Relaxed structures: Fm-3m BaF2(110) on R-3m CuGaO2(01-12)

2 cells of BaF2(110) on 3 of CuGaO2(01-12), with [001] along [01-1-1]; the film is strained by +2.0% and −2.9% in the plane and +0.6% along its normal. The learned potential PET-MAD placed the film on the substrate, for up to three pairs of terminations. DFT then relaxed up to 6 Å on each side of the interface, with the rest of the substrate held and the rest of the film rigid, and the same atoms of each slab alone.

The interface (18 Ba, 27 Cu, 36 F, 27 Ga and 54 O atoms), relaxed in r2SCAN+rVV10:
162
Lattice="0 5.9763 0 -8.8799 0 0 0 0 53.76" pbc="T T F"
O -5.921 1.851 6.863
O -2.961 1.851 6.863
O -0.001 1.851 6.863
Cu -8.879 0.082 7.432
Cu -5.919 0.082 7.432
Cu -2.959 0.082 7.432
Ga -7.401 2.864 7.45
Ga -4.441 2.864 7.45
Ga -1.481 2.864 7.45
O -5.919 4.229 7.817
O -2.959 4.229 7.817
O 0.001 4.229 7.817
O -7.399 2.615 9.367
O -4.439 2.615 9.367
O -1.479 2.615 9.367
Ga -5.92 3.848 9.801
Ga -2.96 3.848 9.801
Ga 0 3.848 9.801
Cu -7.397 0.838 9.867
Cu -4.437 0.838 9.867
Cu -1.477 0.838 9.867
O -7.399 5.037 10.341
O -4.439 5.037 10.341
O -1.479 5.037 10.341
O -5.92 3.352 11.74
O -2.96 3.352 11.74
O 0 3.352 11.74
Cu -5.92 1.578 12.269
Cu -2.96 1.578 12.269
Cu 0 1.578 12.269
Ga -7.4 4.566 12.269
Ga -4.44 4.566 12.269
Ga -1.48 4.566 12.269
O -5.92 5.78 12.798
O -2.96 5.78 12.798
O 0 5.78 12.798
O -7.4 4.085 14.196
O -4.44 4.085 14.196
O -1.48 4.085 14.196
Cu -7.4 2.311 14.725
Cu -4.44 2.311 14.725
Cu -1.48 2.311 14.725
Ga -5.92 5.299 14.725
Ga -2.96 5.299 14.725
Ga 0 5.299 14.725
O -7.4 0.537 15.255
O -4.44 0.537 15.255
O -1.48 0.537 15.255
O -5.92 4.818 16.652
O -2.96 4.818 16.652
O 0 4.818 16.652
Ga -7.4 0.056 17.182
Ga -4.44 0.056 17.182
Ga -1.48 0.056 17.182
Cu -5.92 3.044 17.182
Cu -2.96 3.044 17.182
Cu 0 3.044 17.182
O -5.92 1.27 17.711
O -2.96 1.27 17.711
O 0 1.27 17.711
O -7.4 5.551 19.109
O -4.44 5.551 19.109
O -1.48 5.551 19.109
Ga -5.92 0.789 19.638
Ga -2.96 0.789 19.638
Ga 0 0.789 19.638
Cu -7.4 3.777 19.638
Cu -4.44 3.777 19.638
Cu -1.48 3.777 19.638
O -7.4 2.003 20.168
O -4.44 2.003 20.168
O -1.48 2.003 20.168
O -5.92 0.308 21.565
O -2.96 0.308 21.565
O 0 0.308 21.565
Ga -7.4 1.522 22.095
Ga -4.44 1.522 22.095
Ga -1.48 1.522 22.095
Cu -5.92 4.51 22.095
Cu -2.96 4.51 22.095
Cu 0 4.51 22.095
O -8.873 2.735 22.609
O -5.92 2.736 22.633
O -2.967 2.735 22.609
O -7.398 1.031 24.017
O -4.44 1.032 24.017
O -1.48 1.065 24.01
Ga -8.856 2.258 24.54
Ga -2.983 2.258 24.54
Cu -7.413 5.221 24.511
Cu -4.425 5.222 24.512
Cu -1.479 5.262 24.454
Ga -5.919 2.275 24.59
O -1.479 3.492 24.954
O -7.41 3.459 25.077
O -4.428 3.46 25.077
O -5.918 1.746 26.493
O -2.915 1.807 26.489
O -0.042 1.805 26.488
Cu -5.921 5.849 26.588
Cu -8.846 5.929 26.724
Cu -2.987 5.932 26.731
Ga -1.478 3.186 26.829
Ga -7.409 3.019 27.121
Ga -4.427 3.023 27.119
O -5.919 4.185 27.466
O -2.924 4.226 27.494
O -0.031 4.223 27.494
F -7.519 2.212 28.873
F -4.313 2.223 28.875
Ba -1.46 5.814 29.523
Ba -5.899 0.048 29.57
F -8.133 5.566 30.577
F -3.665 5.58 30.584
F -1.457 1.511 31.416
Ba -8.088 2.962 31.551
Ba -3.711 2.96 31.55
F -5.898 4.332 31.6
F -1.46 4.271 31.56
F -5.9 1.523 31.652
F -8.139 1.44 33.705
F -3.657 1.441 33.704
F -8.127 4.419 33.737
F -3.67 4.418 33.737
Ba -5.898 5.903 33.721
Ba -1.458 5.915 33.675
F -5.898 1.432 35.905
F -1.458 1.432 35.905
Ba -8.118 2.917 35.905
Ba -3.678 2.917 35.905
F -5.898 4.402 35.905
F -1.458 4.402 35.905
F -8.118 1.414 38.095
F -3.678 1.414 38.095
F -8.118 4.42 38.095
F -3.678 4.42 38.095
Ba -5.898 5.905 38.095
Ba -1.458 5.905 38.095
F -5.898 1.432 40.284
F -1.458 1.432 40.284
Ba -8.118 2.917 40.284
Ba -3.678 2.917 40.284
F -5.898 4.402 40.284
F -1.458 4.402 40.284
F -8.119 1.419 42.492
F -3.679 1.419 42.492
F -8.117 4.414 42.492
F -3.677 4.414 42.492
Ba -5.9 5.905 42.464
Ba -1.46 5.905 42.464
F -5.899 1.419 44.675
F -1.458 1.419 44.675
Ba -8.121 2.918 44.739
Ba -3.681 2.918 44.739
F -5.9 4.416 44.677
F -1.46 4.416 44.677
Ba -5.9 5.905 46.745
Ba -1.46 5.905 46.745
F -8.119 1.314 46.808
F -3.679 1.314 46.808
F -8.118 4.515 46.818
F -3.678 4.515 46.818

The strained slab of Fm-3m BaF2(110) alone (18 Ba and 36 F atoms), relaxed in r2SCAN+rVV10:
54
Lattice="0 5.9763 0 -8.8799 0 0 0 0 30.72" pbc="T T F"
F -8.112 1.32 6.657
F -3.672 1.32 6.657
F -8.111 4.496 6.653
F -3.671 4.496 6.653
Ba -5.892 5.897 6.706
Ba -1.452 5.897 6.706
Ba -8.112 2.91 8.726
Ba -3.672 2.91 8.726
F -5.891 1.41 8.783
F -1.451 1.41 8.783
F -5.892 4.409 8.782
F -1.452 4.409 8.782
F -8.111 1.41 10.969
F -3.671 1.41 10.969
F -8.111 4.409 10.969
F -3.671 4.409 10.969
Ba -5.891 5.898 10.992
Ba -1.452 5.898 10.992
F -5.89 1.424 13.17
F -1.45 1.424 13.17
Ba -8.11 2.909 13.17
Ba -3.67 2.909 13.17
F -5.89 4.394 13.17
F -1.45 4.394 13.17
F -8.11 1.406 15.36
F -3.67 1.406 15.36
F -8.11 4.412 15.36
F -3.67 4.412 15.36
Ba -5.89 5.897 15.36
Ba -1.45 5.897 15.36
F -5.89 1.424 17.549
F -1.45 1.424 17.549
Ba -8.11 2.909 17.549
Ba -3.67 2.909 17.549
F -5.89 4.394 17.549
F -1.45 4.394 17.549
Ba -5.892 5.898 19.729
Ba -1.452 5.898 19.729
F -8.111 1.412 19.757
F -3.671 1.412 19.757
F -8.11 4.407 19.757
F -3.67 4.407 19.757
F -5.891 1.412 21.94
F -1.451 1.412 21.94
F -5.893 4.408 21.942
F -1.453 4.408 21.942
Ba -8.114 2.91 22.004
Ba -3.674 2.91 22.004
Ba -5.893 5.897 24.01
Ba -1.453 5.897 24.01
F -8.111 1.307 24.073
F -3.671 1.307 24.073
F -8.111 4.508 24.083
F -3.671 4.508 24.083
